Relaxed structures from a DFT study of an adlayer of BH on Ir(211)

They can include metastable forms and reference structures, such as a clean host or a free molecule. Learned potentials proposed many of the starting structures, and made any amorphous part.

A slab (BHIr72), relaxed in rev-vdW-DF2 with the first 36 atoms held:
74
Lattice="10.5678 0 0 -2.1136 10.3543 0 0 0 25" pbc="T T F"
Ir 9.511 0.863 6
Ir 7.397 2.589 6
Ir 5.284 4.314 6
Ir 3.17 6.04 6
Ir 1.057 7.766 6
Ir -1.057 9.492 6
Ir 3.523 0 6.788
Ir 1.409 1.726 6.788
Ir -0.705 3.451 6.788
Ir 7.75 5.177 6.788
Ir 5.636 6.903 6.788
Ir 3.523 8.629 6.788
Ir 5.988 0.863 7.575
Ir 3.875 2.589 7.575
Ir 1.761 4.314 7.575
Ir -0.352 6.04 7.575
Ir 8.102 7.766 7.575
Ir 5.988 9.492 7.575
Ir 0 0 8.363
Ir 8.454 1.726 8.363
Ir 6.341 3.451 8.363
Ir 4.227 5.177 8.363
Ir 2.114 6.903 8.363
Ir 0 8.629 8.363
Ir 2.466 0.863 9.151
Ir 0.352 2.589 9.151
Ir 8.806 4.314 9.151
Ir 6.693 6.04 9.151
Ir 4.579 7.766 9.151
Ir 2.466 9.492 9.151
Ir 7.045 0 9.938
Ir 4.932 1.726 9.938
Ir 2.818 3.451 9.938
Ir 0.705 5.177 9.938
Ir -1.409 6.903 9.938
Ir 7.045 8.629 9.938
Ir 9.492 0.84 10.72
Ir 7.384 2.569 10.718
Ir 5.277 4.293 10.701
Ir 3.157 6.023 10.72
Ir 1.037 7.755 10.701
Ir -1.073 9.475 10.718
Ir 1.387 1.697 11.462
Ir 9.839 3.423 11.462
Ir 7.735 5.153 11.45
Ir 5.608 6.867 11.463
Ir 3.493 8.594 11.463
Ir 1.388 10.335 11.45
Ir 1.756 4.308 12.231
Ir 5.99 0.873 12.256
Ir 3.876 2.603 12.259
Ir -0.338 6.044 12.259
Ir 8.112 7.769 12.256
Ir 5.988 9.49 12.259
Ir 0.004 0.003 13.15
Ir 8.457 1.73 13.15
Ir 6.329 3.458 13.139
Ir 0.009 8.618 13.139
Ir 4.237 5.192 13.197
Ir 2.127 6.916 13.197
Ir 2.45 0.824 13.775
Ir 0.346 2.581 13.781
Ir 8.772 4.29 13.775
Ir 6.704 6.026 13.783
Ir 4.598 7.788 13.794
Ir 2.451 9.499 13.783
Ir 4.861 1.66 14.496
Ir 2.773 3.404 14.509
Ir 0.667 5.124 14.509
Ir 9.109 6.82 14.496
Ir 7.01 8.564 14.502
Ir 4.876 10.307 14.502
B 2.825 5.615 14.854
H 3.164 6.031 15.942

A slab (BHIr72), relaxed in rev-vdW-DF2 with the first 36 atoms held:
74
Lattice="10.5678 0 0 -2.1136 10.3543 0 0 0 25" pbc="T T F"
Ir 9.511 0.863 6
Ir 7.397 2.589 6
Ir 5.284 4.314 6
Ir 3.17 6.04 6
Ir 1.057 7.766 6
Ir -1.057 9.492 6
Ir 3.523 0 6.788
Ir 1.409 1.726 6.788
Ir -0.705 3.451 6.788
Ir 7.75 5.177 6.788
Ir 5.636 6.903 6.788
Ir 3.523 8.629 6.788
Ir 5.988 0.863 7.575
Ir 3.875 2.589 7.575
Ir 1.761 4.314 7.575
Ir -0.352 6.04 7.575
Ir 8.102 7.766 7.575
Ir 5.988 9.492 7.575
Ir 0 0 8.363
Ir 8.454 1.726 8.363
Ir 6.341 3.451 8.363
Ir 4.227 5.177 8.363
Ir 2.114 6.903 8.363
Ir 0 8.629 8.363
Ir 2.466 0.863 9.151
Ir 0.352 2.589 9.151
Ir 8.806 4.314 9.151
Ir 6.693 6.04 9.151
Ir 4.579 7.766 9.151
Ir 2.466 9.492 9.151
Ir 7.045 0 9.938
Ir 4.932 1.726 9.938
Ir 2.818 3.451 9.938
Ir 0.705 5.177 9.938
Ir -1.409 6.903 9.938
Ir 7.045 8.629 9.938
Ir 9.495 0.846 10.718
Ir 7.378 2.565 10.719
Ir 5.27 4.295 10.718
Ir 3.163 6.018 10.701
Ir 1.043 7.749 10.719
Ir -1.077 9.48 10.701
Ir 1.388 1.706 11.45
Ir 9.841 3.422 11.461
Ir 7.725 5.149 11.461
Ir 5.621 6.878 11.45
Ir 3.494 8.592 11.463
Ir 1.379 10.319 11.463
Ir -0.358 6.033 12.231
Ir 5.987 0.861 12.259
Ir 3.877 2.598 12.256
Ir 1.763 4.328 12.258
Ir 8.115 7.77 12.258
Ir 5.997 9.495 12.256
Ir 8.458 1.728 13.148
Ir 6.342 3.456 13.148
Ir 4.215 5.183 13.138
Ir -2.105 10.343 13.138
Ir 2.123 6.917 13.197
Ir 0.012 8.64 13.197
Ir 2.45 0.87 13.782
Ir 0.336 2.55 13.773
Ir 8.8 4.306 13.781
Ir 6.658 6.016 13.773
Ir 4.589 7.751 13.782
Ir 2.483 9.513 13.794
Ir 4.875 1.676 14.502
Ir 2.746 3.384 14.496
Ir 0.658 5.128 14.508
Ir 9.12 6.848 14.508
Ir 6.994 8.545 14.496
Ir 4.895 10.289 14.502
B 0.71 7.34 14.853
H 1.05 7.757 15.94

A slab (BHIr72), relaxed in rev-vdW-DF2 with the first 36 atoms held:
74
Lattice="10.5678 0 0 -2.1136 10.3543 0 0 0 25" pbc="T T F"
Ir 9.511 0.863 6
Ir 7.397 2.589 6
Ir 5.284 4.314 6
Ir 3.17 6.04 6
Ir 1.057 7.766 6
Ir -1.057 9.492 6
Ir 3.523 0 6.788
Ir 1.409 1.726 6.788
Ir -0.705 3.451 6.788
Ir 7.75 5.177 6.788
Ir 5.636 6.903 6.788
Ir 3.523 8.629 6.788
Ir 5.988 0.863 7.575
Ir 3.875 2.589 7.575
Ir 1.761 4.314 7.575
Ir -0.352 6.04 7.575
Ir 8.102 7.766 7.575
Ir 5.988 9.492 7.575
Ir 0 0 8.363
Ir 8.454 1.726 8.363
Ir 6.341 3.451 8.363
Ir 4.227 5.177 8.363
Ir 2.114 6.903 8.363
Ir 0 8.629 8.363
Ir 2.466 0.863 9.151
Ir 0.352 2.589 9.151
Ir 8.806 4.314 9.151
Ir 6.693 6.04 9.151
Ir 4.579 7.766 9.151
Ir 2.466 9.492 9.151
Ir 7.045 0 9.938
Ir 4.932 1.726 9.938
Ir 2.818 3.451 9.938
Ir 0.705 5.177 9.938
Ir -1.409 6.903 9.938
Ir 7.045 8.629 9.938
Ir 9.502 0.851 10.713
Ir 7.385 2.568 10.715
Ir 5.276 4.299 10.718
Ir 3.157 6.029 10.718
Ir 1.038 7.75 10.715
Ir -1.066 9.48 10.713
Ir 1.388 1.7 11.454
Ir 9.843 3.428 11.456
Ir 7.721 5.149 11.453
Ir 5.617 6.88 11.468
Ir 3.501 8.595 11.453
Ir 1.391 10.329 11.456
Ir 8.099 7.783 12.249
Ir 6.006 9.492 12.248
Ir 5.994 0.869 12.251
Ir 3.88 2.602 12.26
Ir 1.773 4.321 12.26
Ir -0.347 6.047 12.251
Ir 6.354 3.43 13.126
Ir 2.09 6.912 13.127
Ir 8.457 1.725 13.154
Ir 4.204 5.149 13.163
Ir -0.001 8.632 13.154
Ir 8.452 10.352 13.165
Ir 2.452 0.848 13.776
Ir 0.34 2.573 13.776
Ir 8.794 4.306 13.78
Ir 2.46 9.477 13.78
Ir 6.727 6.015 13.861
Ir 4.549 7.794 13.862
Ir 4.869 1.651 14.5
Ir 2.744 3.361 14.518
Ir 0.644 5.101 14.5
Ir 9.119 6.839 14.498
Ir 7.018 8.596 14.511
Ir 4.877 10.303 14.497
B 4.905 6.009 14.963
H 4.726 5.79 16.131

A slab (BHIr72), relaxed in rev-vdW-DF2 with the first 36 atoms held:
74
Lattice="10.5678 0 0 -2.1136 10.3543 0 0 0 25" pbc="T T F"
Ir 9.511 0.863 6
Ir 7.397 2.589 6
Ir 5.284 4.314 6
Ir 3.17 6.04 6
Ir 1.057 7.766 6
Ir -1.057 9.492 6
Ir 3.523 0 6.788
Ir 1.409 1.726 6.788
Ir -0.705 3.451 6.788
Ir 7.75 5.177 6.788
Ir 5.636 6.903 6.788
Ir 3.523 8.629 6.788
Ir 5.988 0.863 7.575
Ir 3.875 2.589 7.575
Ir 1.761 4.314 7.575
Ir -0.352 6.04 7.575
Ir 8.102 7.766 7.575
Ir 5.988 9.492 7.575
Ir 0 0 8.363
Ir 8.454 1.726 8.363
Ir 6.341 3.451 8.363
Ir 4.227 5.177 8.363
Ir 2.114 6.903 8.363
Ir 0 8.629 8.363
Ir 2.466 0.863 9.151
Ir 0.352 2.589 9.151
Ir 8.806 4.314 9.151
Ir 6.693 6.04 9.151
Ir 4.579 7.766 9.151
Ir 2.466 9.492 9.151
Ir 7.045 0 9.938
Ir 4.932 1.726 9.938
Ir 2.818 3.451 9.938
Ir 0.705 5.177 9.938
Ir -1.409 6.903 9.938
Ir 7.045 8.629 9.938
Ir 9.499 0.848 10.72
Ir 7.382 2.569 10.721
Ir 5.266 4.299 10.719
Ir 3.157 6.023 10.722
Ir 1.046 7.745 10.719
Ir -1.072 9.472 10.721
Ir 1.394 1.706 11.463
Ir 9.847 3.433 11.463
Ir 7.727 5.149 11.451
Ir 5.617 6.879 11.455
Ir 3.504 8.604 11.455
Ir 1.387 10.326 11.451
Ir 3.863 2.587 12.242
Ir -0.351 6.028 12.242
Ir 5.993 0.866 12.253
Ir 1.769 4.323 12.269
Ir 8.105 7.77 12.253
Ir 5.991 9.494 12.256
Ir 6.333 3.448 13.142
Ir 4.22 5.182 13.145
Ir 2.12 6.897 13.145
Ir -0.002 8.62 13.142
Ir 0.001 0 13.156
Ir 8.454 1.726 13.156
Ir 2.468 0.812 13.767
Ir 0.305 2.53 13.828
Ir 8.757 4.306 13.767
Ir 6.686 6.028 13.778
Ir 4.573 7.758 13.782
Ir 2.456 9.481 13.778
Ir 4.866 1.66 14.496
Ir 9.108 6.825 14.496
Ir 6.989 8.555 14.498
Ir 4.871 10.284 14.498
Ir 2.829 3.368 14.553
Ir 0.621 5.171 14.553
B 1.022 3.409 15.626
H 0.785 3.121 16.772

A slab (B6H6Ir72), relaxed in rev-vdW-DF2 with the first 36 atoms held:
84
Lattice="10.5678 0 0 -2.1136 10.3543 0 0 0 25" pbc="T T F"
Ir 9.511 0.863 6
Ir 7.397 2.589 6
Ir 5.284 4.314 6
Ir 3.17 6.04 6
Ir 1.057 7.766 6
Ir -1.057 9.492 6
Ir 3.523 0 6.788
Ir 1.409 1.726 6.788
Ir -0.705 3.451 6.788
Ir 7.75 5.177 6.788
Ir 5.636 6.903 6.788
Ir 3.523 8.629 6.788
Ir 5.988 0.863 7.575
Ir 3.875 2.589 7.575
Ir 1.761 4.314 7.575
Ir -0.352 6.04 7.575
Ir 8.102 7.766 7.575
Ir 5.988 9.492 7.575
Ir 0 0 8.363
Ir 8.454 1.726 8.363
Ir 6.341 3.451 8.363
Ir 4.227 5.177 8.363
Ir 2.114 6.903 8.363
Ir 0 8.629 8.363
Ir 2.466 0.863 9.151
Ir 0.352 2.589 9.151
Ir 8.806 4.314 9.151
Ir 6.693 6.04 9.151
Ir 4.579 7.766 9.151
Ir 2.466 9.492 9.151
Ir 7.045 0 9.938
Ir 4.932 1.726 9.938
Ir 2.818 3.451 9.938
Ir 0.705 5.177 9.938
Ir -1.409 6.903 9.938
Ir 7.045 8.629 9.938
Ir 9.501 0.835 10.7
Ir 7.372 2.573 10.7
Ir 5.274 4.302 10.674
Ir 3.16 6.013 10.7
Ir 1.032 7.75 10.7
Ir -1.067 9.48 10.674
Ir 1.397 1.711 11.475
Ir 9.821 3.4 11.482
Ir 7.737 5.162 11.475
Ir 5.624 6.888 11.475
Ir 3.48 8.577 11.482
Ir 1.396 10.339 11.475
Ir 5.972 0.845 12.235
Ir 1.747 4.295 12.235
Ir -0.369 6.022 12.236
Ir 5.974 9.472 12.236
Ir 3.891 2.608 12.27
Ir 8.118 7.785 12.269
Ir 0.02 0.013 13.146
Ir 6.349 3.473 13.147
Ir 4.247 5.19 13.147
Ir 0.009 8.651 13.147
Ir 8.475 1.751 13.203
Ir 2.134 6.929 13.203
Ir 2.417 0.804 13.84
Ir 0.356 2.609 13.804
Ir 8.825 4.322 13.804
Ir 6.644 5.981 13.84
Ir 4.583 7.786 13.804
Ir 2.485 9.499 13.804
Ir 7.044 -0.001 14.529
Ir 0.704 5.176 14.529
Ir 4.959 1.689 14.563
Ir 2.777 3.471 14.563
Ir -1.381 6.866 14.563
Ir 7.004 8.649 14.563
B 9.276 0.462 14.858
B 7.051 2.278 14.858
B 2.935 5.64 14.857
B 0.71 7.455 14.859
B 3.136 1.684 15.624
B 7.363 6.861 15.623
H 9.626 0.924 15.92
H 7.433 2.715 15.92
H 3.285 6.102 15.92
H 1.092 7.892 15.921
H 2.925 1.422 16.78
H 7.15 6.601 16.78

A slab (B6H6Ir72), relaxed in rev-vdW-DF2 with the first 36 atoms held:
84
Lattice="10.5678 0 0 -2.1136 10.3543 0 0 0 25" pbc="T T F"
Ir 9.511 0.863 6
Ir 7.397 2.589 6
Ir 5.284 4.314 6
Ir 3.17 6.04 6
Ir 1.057 7.766 6
Ir -1.057 9.492 6
Ir 3.523 0 6.788
Ir 1.409 1.726 6.788
Ir -0.705 3.451 6.788
Ir 7.75 5.177 6.788
Ir 5.636 6.903 6.788
Ir 3.523 8.629 6.788
Ir 5.988 0.863 7.575
Ir 3.875 2.589 7.575
Ir 1.761 4.314 7.575
Ir -0.352 6.04 7.575
Ir 8.102 7.766 7.575
Ir 5.988 9.492 7.575
Ir 0 0 8.363
Ir 8.454 1.726 8.363
Ir 6.341 3.451 8.363
Ir 4.227 5.177 8.363
Ir 2.114 6.903 8.363
Ir 0 8.629 8.363
Ir 2.466 0.863 9.151
Ir 0.352 2.589 9.151
Ir 8.806 4.314 9.151
Ir 6.693 6.04 9.151
Ir 4.579 7.766 9.151
Ir 2.466 9.492 9.151
Ir 7.045 0 9.938
Ir 4.932 1.726 9.938
Ir 2.818 3.451 9.938
Ir 0.705 5.177 9.938
Ir -1.409 6.903 9.938
Ir 7.045 8.629 9.938
Ir 9.49 0.844 10.677
Ir 7.372 2.573 10.698
Ir 5.269 4.296 10.676
Ir 3.16 6.012 10.698
Ir 1.043 7.742 10.677
Ir -1.069 9.476 10.676
Ir 1.381 1.688 11.477
Ir 9.824 3.408 11.483
Ir 7.738 5.157 11.475
Ir 5.619 6.888 11.475
Ir 3.488 8.582 11.483
Ir 1.378 10.319 11.477
Ir 5.986 0.851 12.243
Ir 1.75 4.31 12.243
Ir -0.366 6.034 12.248
Ir 8.107 7.772 12.249
Ir 5.985 9.477 12.248
Ir 3.881 2.596 12.27
Ir 0.024 0.025 13.162
Ir 8.486 1.752 13.189
Ir 6.36 3.471 13.154
Ir 4.243 5.2 13.154
Ir 2.132 6.94 13.19
Ir 0.019 8.657 13.163
Ir 2.473 0.872 13.823
Ir 0.39 2.614 13.821
Ir 8.824 4.316 13.802
Ir 6.644 5.979 13.832
Ir 4.577 7.783 13.802
Ir 2.484 9.534 13.821
Ir 7.052 0.006 14.531
Ir 4.923 1.709 14.509
Ir 2.803 3.44 14.51
Ir 0.708 5.185 14.53
Ir -1.376 6.903 14.587
Ir 7.04 8.661 14.587
B -1.287 9.21 14.829
B 9.221 0.52 14.877
B 7.033 2.271 14.862
B 2.934 5.622 14.861
B 0.78 7.413 14.876
B 7.319 6.808 15.621
H 9.611 0.982 15.923
H 7.422 2.717 15.918
H 3.293 6.091 15.919
H 1.153 7.886 15.924
H -0.919 9.661 15.888
H 7.106 6.545 16.776

A slab (B6H6Ir72), relaxed in rev-vdW-DF2 with the first 36 atoms held:
84
Lattice="10.5678 0 0 -2.1136 10.3543 0 0 0 25" pbc="T T F"
Ir 9.511 0.863 6
Ir 7.397 2.589 6
Ir 5.284 4.314 6
Ir 3.17 6.04 6
Ir 1.057 7.766 6
Ir -1.057 9.492 6
Ir 3.523 0 6.788
Ir 1.409 1.726 6.788
Ir -0.705 3.451 6.788
Ir 7.75 5.177 6.788
Ir 5.636 6.903 6.788
Ir 3.523 8.629 6.788
Ir 5.988 0.863 7.575
Ir 3.875 2.589 7.575
Ir 1.761 4.314 7.575
Ir -0.352 6.04 7.575
Ir 8.102 7.766 7.575
Ir 5.988 9.492 7.575
Ir 0 0 8.363
Ir 8.454 1.726 8.363
Ir 6.341 3.451 8.363
Ir 4.227 5.177 8.363
Ir 2.114 6.903 8.363
Ir 0 8.629 8.363
Ir 2.466 0.863 9.151
Ir 0.352 2.589 9.151
Ir 8.806 4.314 9.151
Ir 6.693 6.04 9.151
Ir 4.579 7.766 9.151
Ir 2.466 9.492 9.151
Ir 7.045 0 9.938
Ir 4.932 1.726 9.938
Ir 2.818 3.451 9.938
Ir 0.705 5.177 9.938
Ir -1.409 6.903 9.938
Ir 7.045 8.629 9.938
Ir 9.492 0.84 10.714
Ir 7.383 2.565 10.682
Ir 5.282 4.291 10.694
Ir 3.153 6.019 10.685
Ir 1.034 7.76 10.694
Ir -1.077 9.473 10.682
Ir 1.382 1.694 11.472
Ir 9.837 3.419 11.472
Ir 7.736 5.159 11.477
Ir 5.609 6.864 11.488
Ir 3.49 8.595 11.488
Ir 1.394 10.338 11.477
Ir 3.864 2.577 12.226
Ir 1.756 4.309 12.248
Ir -0.362 6.027 12.226
Ir 5.958 9.455 12.216
Ir 5.994 0.875 12.278
Ir 8.112 7.774 12.278
Ir 6.364 3.456 13.146
Ir -0.001 8.653 13.146
Ir 0.022 0.015 13.153
Ir 8.463 1.751 13.153
Ir 4.241 5.203 13.189
Ir 2.135 6.922 13.19
Ir 2.451 0.877 13.792
Ir 0.357 2.595 13.806
Ir 8.823 4.303 13.792
Ir 4.598 7.79 13.808
Ir 6.669 5.987 13.872
Ir 2.417 9.458 13.872
Ir 2.809 3.445 14.522
Ir 0.699 5.167 14.522
Ir 4.878 1.758 14.566
Ir -1.367 6.858 14.566
Ir 7.015 8.659 14.563
Ir 4.967 10.332 14.563
B 9.228 0.517 14.844
B 5.061 3.932 14.855
B 2.866 5.668 14.878
B 0.726 7.472 14.855
B 5.29 0.01 15.654
B 7.406 6.911 15.654
H 9.587 0.956 15.915
H 5.372 4.363 15.941
H 3.245 6.132 15.927
H 1.086 7.863 15.941
H 7.195 6.642 16.808
H 2.955 10.105 16.808

A slab (B6H6Ir72), relaxed in rev-vdW-DF2 with the first 36 atoms held:
84
Lattice="10.5678 0 0 -2.1136 10.3543 0 0 0 25" pbc="T T F"
Ir 9.511 0.863 6
Ir 7.397 2.589 6
Ir 5.284 4.314 6
Ir 3.17 6.04 6
Ir 1.057 7.766 6
Ir -1.057 9.492 6
Ir 3.523 0 6.788
Ir 1.409 1.726 6.788
Ir -0.705 3.451 6.788
Ir 7.75 5.177 6.788
Ir 5.636 6.903 6.788
Ir 3.523 8.629 6.788
Ir 5.988 0.863 7.575
Ir 3.875 2.589 7.575
Ir 1.761 4.314 7.575
Ir -0.352 6.04 7.575
Ir 8.102 7.766 7.575
Ir 5.988 9.492 7.575
Ir 0 0 8.363
Ir 8.454 1.726 8.363
Ir 6.341 3.451 8.363
Ir 4.227 5.177 8.363
Ir 2.114 6.903 8.363
Ir 0 8.629 8.363
Ir 2.466 0.863 9.151
Ir 0.352 2.589 9.151
Ir 8.806 4.314 9.151
Ir 6.693 6.04 9.151
Ir 4.579 7.766 9.151
Ir 2.466 9.492 9.151
Ir 7.045 0 9.938
Ir 4.932 1.726 9.938
Ir 2.818 3.451 9.938
Ir 0.705 5.177 9.938
Ir -1.409 6.903 9.938
Ir 7.045 8.629 9.938
Ir 9.485 0.848 10.693
Ir 7.379 2.565 10.677
Ir 5.277 4.29 10.697
Ir 3.155 6.017 10.682
Ir 1.043 7.747 10.669
Ir -1.075 9.473 10.683
Ir 1.374 1.686 11.483
Ir 9.835 3.422 11.472
Ir 7.737 5.155 11.476
Ir 5.61 6.869 11.489
Ir 3.488 8.587 11.477
Ir 1.379 10.316 11.477
Ir 3.863 2.583 12.241
Ir -0.36 6.037 12.239
Ir 5.982 9.47 12.235
Ir 5.994 0.87 12.272
Ir 1.756 4.312 12.251
Ir 8.102 7.764 12.255
Ir 8.476 1.743 13.149
Ir 0.034 0.029 13.18
Ir 6.365 3.468 13.152
Ir 4.243 5.212 13.188
Ir 2.131 6.93 13.173
Ir 0.015 8.657 13.168
Ir 2.503 0.889 13.829
Ir 0.356 2.607 13.812
Ir 8.817 4.291 13.787
Ir 4.576 7.814 13.814
Ir 2.472 9.503 13.814
Ir 6.668 5.992 13.87
Ir 4.917 1.717 14.509
Ir 2.817 3.46 14.526
Ir 0.702 5.178 14.525
Ir 4.923 10.336 14.508
Ir -1.372 6.897 14.588
Ir 7.044 8.666 14.588
B -1.287 9.212 14.837
B 9.149 0.561 14.865
B 5.053 3.901 14.858
B 2.872 5.678 14.877
B 0.781 7.411 14.873
B 7.354 6.855 15.657
H 9.536 1.004 15.923
H 5.373 4.324 15.945
H 3.251 6.152 15.922
H 1.163 7.881 15.919
H -0.915 9.649 15.901
H 7.148 6.597 16.814

A slab (B10H10Ir72), relaxed in rev-vdW-DF2 with the first 36 atoms held:
92
Lattice="10.5678 0 0 -2.1136 10.3543 0 0 0 25" pbc="T T F"
Ir 9.511 0.863 6
Ir 7.397 2.589 6
Ir 5.284 4.314 6
Ir 3.17 6.04 6
Ir 1.057 7.766 6
Ir -1.057 9.492 6
Ir 3.523 0 6.788
Ir 1.409 1.726 6.788
Ir -0.705 3.451 6.788
Ir 7.75 5.177 6.788
Ir 5.636 6.903 6.788
Ir 3.523 8.629 6.788
Ir 5.988 0.863 7.575
Ir 3.875 2.589 7.575
Ir 1.761 4.314 7.575
Ir -0.352 6.04 7.575
Ir 8.102 7.766 7.575
Ir 5.988 9.492 7.575
Ir 0 0 8.363
Ir 8.454 1.726 8.363
Ir 6.341 3.451 8.363
Ir 4.227 5.177 8.363
Ir 2.114 6.903 8.363
Ir 0 8.629 8.363
Ir 2.466 0.863 9.151
Ir 0.352 2.589 9.151
Ir 8.806 4.314 9.151
Ir 6.693 6.04 9.151
Ir 4.579 7.766 9.151
Ir 2.466 9.492 9.151
Ir 7.045 0 9.938
Ir 4.932 1.726 9.938
Ir 2.818 3.451 9.938
Ir 0.705 5.177 9.938
Ir -1.409 6.903 9.938
Ir 7.045 8.629 9.938
Ir 9.489 0.854 10.699
Ir 7.386 2.574 10.667
Ir 5.28 4.29 10.699
Ir 3.148 6.032 10.699
Ir 1.045 7.751 10.667
Ir -1.061 9.468 10.698
Ir 1.392 1.705 11.493
Ir 9.857 3.447 11.474
Ir 7.747 5.17 11.474
Ir 5.619 6.882 11.493
Ir 3.516 8.624 11.474
Ir 1.406 10.347 11.474
Ir 5.993 0.869 12.269
Ir 3.859 2.572 12.254
Ir 1.748 4.296 12.254
Ir -0.348 6.046 12.269
Ir 8.086 7.749 12.254
Ir 5.975 9.473 12.254
Ir 8.463 1.752 13.11
Ir 6.365 3.466 13.11
Ir 2.123 6.929 13.11
Ir 0.024 8.643 13.109
Ir 0.018 0.021 13.159
Ir 4.244 5.198 13.16
Ir 8.78 4.281 13.833
Ir 2.438 9.458 13.833
Ir 2.455 0.827 13.89
Ir 0.319 2.571 13.891
Ir 6.683 6.004 13.89
Ir 4.546 7.749 13.89
Ir 7.069 0.006 14.616
Ir 4.933 1.75 14.616
Ir 2.835 3.472 14.637
Ir 0.729 5.183 14.616
Ir -1.408 6.927 14.616
Ir 7.063 8.651 14.636
B 9.239 0.662 14.812
B 5.141 4.007 14.814
B 2.897 5.838 14.814
B -1.2 9.183 14.812
B 9.501 5.164 15.714
B 3.16 10.341 15.715
B 3.14 1.682 15.752
B 1.02 3.413 15.753
B 7.366 6.861 15.752
B 5.248 8.59 15.751
H 9.61 1.066 15.889
H 5.464 4.452 15.89
H 3.27 6.243 15.89
H -0.878 9.629 15.889
H 2.811 1.277 16.83
H 0.69 3.009 16.831
H 9.128 4.708 16.761
H 7.036 6.455 16.829
H 4.917 8.185 16.829
H 2.787 9.885 16.761

A slab (B10H10Ir72), relaxed in rev-vdW-DF2 with the first 36 atoms held:
92
Lattice="10.5678 0 0 -2.1136 10.3543 0 0 0 25" pbc="T T F"
Ir 9.511 0.863 6
Ir 7.397 2.589 6
Ir 5.284 4.314 6
Ir 3.17 6.04 6
Ir 1.057 7.766 6
Ir -1.057 9.492 6
Ir 3.523 0 6.788
Ir 1.409 1.726 6.788
Ir -0.705 3.451 6.788
Ir 7.75 5.177 6.788
Ir 5.636 6.903 6.788
Ir 3.523 8.629 6.788
Ir 5.988 0.863 7.575
Ir 3.875 2.589 7.575
Ir 1.761 4.314 7.575
Ir -0.352 6.04 7.575
Ir 8.102 7.766 7.575
Ir 5.988 9.492 7.575
Ir 0 0 8.363
Ir 8.454 1.726 8.363
Ir 6.341 3.451 8.363
Ir 4.227 5.177 8.363
Ir 2.114 6.903 8.363
Ir 0 8.629 8.363
Ir 2.466 0.863 9.151
Ir 0.352 2.589 9.151
Ir 8.806 4.314 9.151
Ir 6.693 6.04 9.151
Ir 4.579 7.766 9.151
Ir 2.466 9.492 9.151
Ir 7.045 0 9.938
Ir 4.932 1.726 9.938
Ir 2.818 3.451 9.938
Ir 0.705 5.177 9.938
Ir -1.409 6.903 9.938
Ir 7.045 8.629 9.938
Ir 9.497 0.845 10.681
Ir 7.376 2.584 10.694
Ir 5.268 4.297 10.673
Ir 3.156 6.023 10.716
Ir 1.043 7.747 10.672
Ir -1.057 9.469 10.694
Ir 3.514 -0.001 11.475
Ir 1.401 1.704 11.489
Ir 9.843 3.439 11.489
Ir 7.75 5.168 11.475
Ir 5.625 6.899 11.477
Ir 3.522 8.617 11.477
Ir 5.979 0.848 12.243
Ir 1.74 4.288 12.242
Ir 8.089 7.754 12.242
Ir 3.877 2.588 12.282
Ir -0.353 6.042 12.281
Ir 5.981 9.482 12.266
Ir 0.015 0.025 13.148
Ir 8.476 1.746 13.149
Ir 6.35 3.478 13.107
Ir 4.255 5.189 13.12
Ir 2.119 6.932 13.12
Ir 0.024 8.643 13.108
Ir 6.671 6.008 13.842
Ir 2.439 9.463 13.842
Ir 2.45 0.829 13.876
Ir 0.347 2.582 13.896
Ir 8.776 4.292 13.876
Ir 4.541 7.718 13.886
Ir 7.063 0.019 14.637
Ir 4.966 1.725 14.617
Ir 2.825 3.483 14.617
Ir 0.734 5.19 14.617
Ir -1.417 6.936 14.617
Ir 7.06 8.65 14.637
B 9.303 0.607 14.828
B 7.119 2.384 14.813
B 2.963 5.786 14.794
B -1.202 9.178 14.813
B 7.32 6.807 15.707
B 3.092 10.26 15.707
B 3.211 1.772 15.761
B 1.027 3.415 15.756
B -1.02 5.226 15.76
B 5.251 8.589 15.75
H 9.656 1.037 15.898
H 7.519 2.81 15.874
H 3.31 6.213 15.875
H -0.867 9.655 15.874
H 2.858 1.339 16.822
H 0.694 3.008 16.832
H 9.195 4.794 16.822
H 6.971 6.375 16.77
H 4.924 8.187 16.83
H 2.739 9.83 16.77
